Relaxed surfaces of AuFeO2 (R-3m)

Miller indices refer to the conventional cell with roughly a = 3.1 Å, c = 18.1 Å. A slab's termination, or an adsorbate's site, needn't be the most stable one. Unless it was free, the lattice is the bulk crystal's, which may come from another functional.

A (01-12) slab (20 Au, 20 Fe and 40 O atoms), relaxed in r2SCAN+U:
80
Lattice="8.8588 0 0 0.3619 8.861 0 0 0 25.5509" pbc="T T F"
O 2.707 0.434 7.226
O 0.603 2.673 7.196
O 7.317 4.865 7.227
O 5.213 7.103 7.196
Au 4.148 1.816 7.7
Au 2.036 4.043 7.684
Au 8.759 6.247 7.7
Au 6.646 8.474 7.684
Fe 0.918 0.858 7.781
Fe 7.656 3.053 7.779
Fe 5.528 5.289 7.781
Fe 3.407 7.484 7.779
O 7.729 0.996 8.162
O 5.594 3.205 8.17
O 3.481 5.427 8.162
O 1.346 7.636 8.17
O 1.099 0.996 9.732
O 7.835 3.219 9.731
O 5.709 5.427 9.732
O 3.587 7.65 9.731
Fe 7.979 1.236 10.198
Fe 5.859 3.447 10.195
Fe 3.731 5.666 10.198
Fe 1.61 7.877 10.195
Au 4.649 0.154 10.271
Au 2.524 2.373 10.27
Au 0.401 4.585 10.271
Au 7.134 6.804 10.27
O 6.074 1.524 10.788
O 3.952 3.751 10.784
O 1.826 5.955 10.788
O 8.562 8.182 10.784
O 8.365 1.58 12.2
O 6.243 3.804 12.199
O 4.117 6.01 12.2
O 1.994 8.235 12.199
Au 3.065 0.747 12.775
Fe 6.431 1.861 12.773
Au 0.94 2.962 12.775
Fe 4.308 4.064 12.778
Au 7.675 5.177 12.775
Fe 2.183 6.291 12.773
Au 5.551 7.393 12.775
Fe 8.919 8.494 12.778
O 4.497 2.12 13.352
O 2.374 4.345 13.351
O 9.107 6.551 13.352
O 6.985 8.775 13.351
O 6.788 2.173 14.767
O 4.665 4.4 14.763
O 2.539 6.604 14.767
O 0.417 8.831 14.763
Au 1.48 1.34 15.279
Au 8.215 3.551 15.281
Au 6.09 5.77 15.28
Au 3.967 7.982 15.281
Fe 7.009 0.258 15.352
Fe 4.881 2.478 15.356
Fe 2.76 4.689 15.352
Fe 0.632 6.908 15.356
O 5.03 0.498 15.819
O 2.904 2.705 15.82
O 0.782 4.928 15.819
O 7.514 7.136 15.82
O 7.259 0.498 17.389
O 5.145 2.72 17.381
O 3.011 4.928 17.389
O 0.897 7.15 17.381
Fe 5.211 0.636 17.77
Fe 3.084 2.871 17.772
Fe 0.963 5.066 17.77
Fe 7.694 7.301 17.772
Au 8.704 1.881 17.867
Au 6.591 4.109 17.85
Au 4.455 6.312 17.867
Au 2.343 8.539 17.85
O 3.422 1.06 18.324
O 8.033 5.49 18.324
O 1.278 3.252 18.354
O 5.888 7.682 18.354
